Relaxed structures: P63/m Ti3Se4(10-10) on Fm-3m Cu(110)

1 cell of Ti3Se4(10-10) on 4 of Cu(110), with [0001] along [001]; the film is strained by +2.4% and +0.0% in the plane and −0.8% along its normal. The learned potential PET-MAD placed the film on the substrate, for up to three pairs of terminations. DFT then relaxed up to 6 Å on each side of the interface, with the rest of the substrate held and the rest of the film rigid, and the same atoms of each slab alone.

The interface (40 Cu, 16 Se and 12 Ti atoms), relaxed in r2SCAN+rVV10:
68
Lattice="0 3.5694 0 -10.0957 0 0 0 0 40.96" pbc="T T F"
Cu -8.83 1.783 6.71
Cu -6.306 1.783 6.71
Cu -3.782 1.783 6.71
Cu -1.258 1.783 6.71
Cu -10.092 3.568 7.845
Cu -7.568 3.568 7.845
Cu -5.044 3.568 7.845
Cu -2.52 3.568 7.845
Cu -8.829 1.785 9.142
Cu -6.305 1.785 9.142
Cu -3.781 1.785 9.142
Cu -1.257 1.785 9.142
Cu -10.094 0 10.377
Cu -7.57 0 10.377
Cu -5.046 0 10.377
Cu -2.523 0 10.377
Cu -8.834 1.785 11.616
Cu -6.31 1.785 11.616
Cu -3.786 1.785 11.616
Cu -1.262 1.785 11.616
Cu -0.004 0 12.843
Cu -7.565 0 12.884
Cu -5.054 0 12.898
Cu -2.54 0 12.883
Cu -8.827 1.785 14.095
Cu -1.281 1.785 14.109
Cu -6.315 1.785 14.154
Cu -3.807 1.785 14.152
Cu -0.02 0 15.282
Cu -7.573 0 15.414
Cu -5.064 0 15.441
Cu -2.545 0 15.383
Cu -8.852 1.785 16.595
Cu -1.299 1.785 16.637
Cu -6.332 1.785 16.697
Cu -3.803 1.785 16.717
Cu -0.062 0.001 17.689
Cu -2.537 0 17.845
Cu -5.042 0 17.914
Cu -7.635 0.001 17.97
Ti -9.241 1.786 19.235
Se -6.655 1.788 19.651
Se -0.246 0.002 20.608
Ti -7.811 0.002 21.184
Se -5.568 0.006 22.687
Se -8.549 1.786 22.965
Se -2.199 1.786 23.119
Ti -0.366 0.001 23.203
Ti -4.658 1.792 24.268
Ti -7.404 0.002 24.491
Ti -1.569 1.778 25.59
Se -9.84 3.567 25.659
Se -3.491 0.012 25.773
Se -6.511 1.786 26.068
Ti -4.269 1.797 27.492
Se -1.799 1.794 28.213
Se -5.234 0.013 29.025
Ti -2.766 0.018 29.748
Se -0.562 0.013 31.28
Se -7.409 1.799 31.37
Se -3.621 1.8 31.443
Ti -5.55 0.013 31.589
Ti -9.724 1.799 32.866
Ti -2.499 0.012 32.962
Ti -6.779 1.804 33.737
Se -4.974 0.017 34.103
Se -8.542 0.014 34.42
Se -1.581 1.801 34.489

The strained slab of P63/m Ti3Se4(10-10) alone (16 Se and 12 Ti atoms), relaxed in r2SCAN+rVV10:
28
Lattice="0 3.5694 0 -10.0957 0 0 0 0 28.8" pbc="T T F"
Ti -9.07 1.791 6.849
Se -6.726 1.79 7.088
Se -0.287 0.006 7.962
Ti -7.822 0.004 8.682
Se -5.588 0.008 10.146
Se -8.601 1.789 10.419
Ti -0.407 0.003 10.624
Se -2.234 1.789 10.557
Ti -4.687 1.794 11.712
Ti -7.445 0.004 11.933
Ti -1.598 1.78 13.027
Se -9.869 3.569 13.095
Se -3.52 0.014 13.209
Se -6.54 1.788 13.504
Ti -4.298 1.799 14.928
Se -1.828 1.796 15.65
Se -5.263 0.016 16.461
Ti -2.795 0.02 17.185
Se -0.591 0.016 18.716
Se -7.438 1.801 18.807
Se -3.649 1.803 18.88
Ti -5.579 0.016 19.025
Ti -9.752 1.802 20.303
Ti -2.527 0.015 20.398
Ti -6.808 1.806 21.174
Se -5.003 0.019 21.54
Se -8.571 0.017 21.857
Se -1.61 1.803 21.925

The interface (40 Cu, 16 Se and 12 Ti atoms), relaxed in r2SCAN+rVV10:
68
Lattice="0 3.5694 0 -10.0957 0 0 0 0 43.2" pbc="T T F"
Cu -8.83 1.783 7.602
Cu -6.306 1.783 7.602
Cu -3.782 1.783 7.602
Cu -1.258 1.783 7.602
Cu -10.092 3.568 8.737
Cu -7.568 3.568 8.737
Cu -5.044 3.568 8.737
Cu -2.52 3.568 8.737
Cu -8.829 1.785 10.034
Cu -6.305 1.785 10.034
Cu -3.781 1.785 10.034
Cu -1.257 1.785 10.034
Cu -10.094 0 11.269
Cu -7.57 0 11.269
Cu -5.046 0 11.269
Cu -2.523 0 11.269
Cu -8.834 1.785 12.508
Cu -6.31 1.785 12.508
Cu -3.786 1.785 12.508
Cu -1.262 1.785 12.508
Cu -7.572 0.002 13.774
Cu -5.055 0.002 13.788
Cu -2.535 0.002 13.775
Cu -0.006 0.002 13.758
Cu -8.842 1.788 14.993
Cu -6.314 1.789 15.031
Cu -3.8 1.79 15.024
Cu -1.286 1.784 15.01
Cu -0.029 0.004 16.231
Cu -7.586 0.004 16.283
Cu -5.058 0.008 16.32
Cu -2.547 0.007 16.288
Cu -8.869 1.784 17.481
Cu -6.34 1.786 17.555
Cu -3.804 1.784 17.563
Cu -1.281 1.801 17.557
Cu -0.041 0.009 18.676
Cu -7.64 3.561 18.732
Cu -5.078 0.009 18.801
Cu -2.511 3.559 18.751
Se -6.073 2.129 20.581
Se -9.086 0.331 20.763
Se -2.813 0.349 21.039
Ti -0.915 2.11 20.963
Ti -5.199 0.339 22.201
Ti -7.948 2.128 22.334
Ti -2.11 0.335 23.468
Se -0.295 2.12 23.456
Se -4.034 2.125 23.674
Se -7.086 0.343 23.929
Ti -4.824 0.341 25.372
Se -2.355 0.339 26.093
Se -5.79 2.127 26.905
Ti -3.321 2.131 27.628
Se -1.076 2.135 29.058
Se -4.093 0.344 29.348
Se -7.841 0.357 29.465
Ti -6.018 2.149 29.531
Ti -0.185 0.362 30.634
Ti -2.907 2.134 30.852
Ti -7.16 0.357 31.911
Se -5.341 2.141 32
Se -9.082 2.142 32.109
Se -2.011 0.352 32.417
Ti -9.877 0.354 33.864
Se -7.324 0.36 34.587
Se -0.863 2.141 35.421
Ti -8.61 2.147 35.688

The strained slab of P63/m Ti3Se4(10-10) alone (16 Se and 12 Ti atoms), relaxed in r2SCAN+rVV10:
28
Lattice="0 3.5694 0 -10.0957 0 0 0 0 28.8" pbc="T T F"
Se -9.142 0.38 6.896
Se -6.039 2.164 6.868
Se -2.631 0.38 7.233
Ti -0.8 2.165 7.527
Ti -5.088 0.38 8.376
Ti -8.01 2.164 8.495
Ti -2.073 0.379 9.742
Se -3.986 2.164 9.909
Se -0.207 2.164 9.917
Se -7.043 0.38 10.062
Ti -4.843 0.38 11.61
Se -2.374 0.377 12.331
Se -5.809 2.166 13.143
Ti -3.34 2.17 13.866
Se -1.095 2.174 15.296
Se -4.111 0.382 15.585
Se -7.859 0.396 15.702
Ti -6.036 2.188 15.769
Ti -0.203 0.401 16.871
Ti -2.926 2.172 17.089
Ti -7.179 0.396 18.149
Se -5.359 2.18 18.238
Se -9.101 2.18 18.347
Se -2.03 0.39 18.655
Ti -9.895 0.392 20.102
Se -7.343 0.399 20.824
Se -0.881 2.18 21.659
Ti -8.628 2.186 21.925

The interface (40 Cu, 16 Se and 12 Ti atoms), relaxed in r2SCAN+rVV10:
68
Lattice="0 3.5694 0 -10.0957 0 0 0 0 43.2" pbc="T T F"
Cu -8.83 1.783 6.771
Cu -6.306 1.783 6.771
Cu -3.782 1.783 6.771
Cu -1.258 1.783 6.771
Cu -10.092 3.568 7.906
Cu -7.568 3.568 7.906
Cu -5.044 3.568 7.906
Cu -2.52 3.568 7.906
Cu -8.829 1.785 9.203
Cu -6.305 1.785 9.203
Cu -3.781 1.785 9.203
Cu -1.257 1.785 9.203
Cu -10.094 0 10.438
Cu -7.57 0 10.438
Cu -5.046 0 10.438
Cu -2.523 0 10.438
Cu -8.834 1.785 11.676
Cu -6.31 1.785 11.676
Cu -3.786 1.785 11.676
Cu -1.262 1.785 11.676
Cu -7.561 0 12.926
Cu -0.008 0 12.91
Cu -5.035 0 12.966
Cu -2.531 0 12.961
Cu -8.828 1.785 14.144
Cu -6.296 1.785 14.19
Cu -3.775 1.785 14.249
Cu -1.272 1.785 14.187
Cu -7.546 0 15.417
Cu -0.008 0 15.37
Cu -5.028 0 15.488
Cu -2.525 0 15.518
Cu -8.812 1.784 16.596
Cu -6.258 1.785 16.744
Cu -1.307 1.784 16.724
Cu -3.763 1.784 16.839
Cu -0.061 3.568 17.796
Cu -7.499 0 17.884
Cu -5.008 0 17.957
Cu -2.507 3.569 18.1
Se -9.069 1.782 19.115
Ti -0.46 3.566 20.34
Se -1.486 1.781 21.828
Se -8.423 3.566 21.778
Se -5.142 1.782 21.96
Ti -3.336 3.566 22.149
Ti -7.512 1.782 23.285
Ti -0.278 3.563 23.414
Ti -4.481 1.783 24.469
Se -2.654 3.567 24.591
Se -6.36 3.568 24.726
Se -9.43 1.776 24.987
Ti -7.188 1.787 26.411
Se -4.719 1.785 27.133
Se -8.154 0.004 27.944
Ti -5.685 0.008 28.668
Se -3.44 0.012 30.098
Se -6.456 1.79 30.387
Se -0.109 1.803 30.504
Ti -8.367 0.011 30.602
Ti -2.541 1.796 31.697
Ti -5.287 0.007 31.861
Ti -9.476 1.799 32.822
Se -7.7 0.013 33.117
Se -1.253 0.012 33.286
Se -4.445 1.794 33.455
Ti -2.413 1.796 34.869
Se -2.655 0.013 36.492

The strained slab of P63/m Ti3Se4(10-10) alone (16 Se and 12 Ti atoms), relaxed in r2SCAN+rVV10:
28
Lattice="0 3.5694 0 -10.0957 0 0 0 0 32" pbc="T T F"
Se -0.131 1.779 7.111
Ti -0.392 3.564 8.72
Se -8.418 3.565 10.082
Se -1.489 1.779 10.328
Se -5.131 1.78 10.436
Ti -3.346 3.564 10.741
Ti -7.525 1.781 11.665
Ti -0.22 3.562 11.841
Ti -4.453 1.782 12.925
Se -6.372 3.567 13.136
Se -2.608 3.565 13.13
Se -9.423 1.775 13.415
Ti -7.181 1.786 14.839
Se -4.712 1.783 15.56
Se -8.147 0.003 16.372
Ti -5.678 0.007 17.096
Se -3.433 0.011 18.526
Se -6.449 1.788 18.815
Se -0.102 1.802 18.932
Ti -8.36 0.01 19.03
Ti -2.534 1.794 20.125
Ti -5.28 0.006 20.289
Ti -9.47 1.798 21.25
Se -7.694 0.012 21.544
Se -1.246 0.011 21.714
Se -4.438 1.792 21.883
Ti -2.407 1.795 23.297
Se -2.648 0.011 24.92
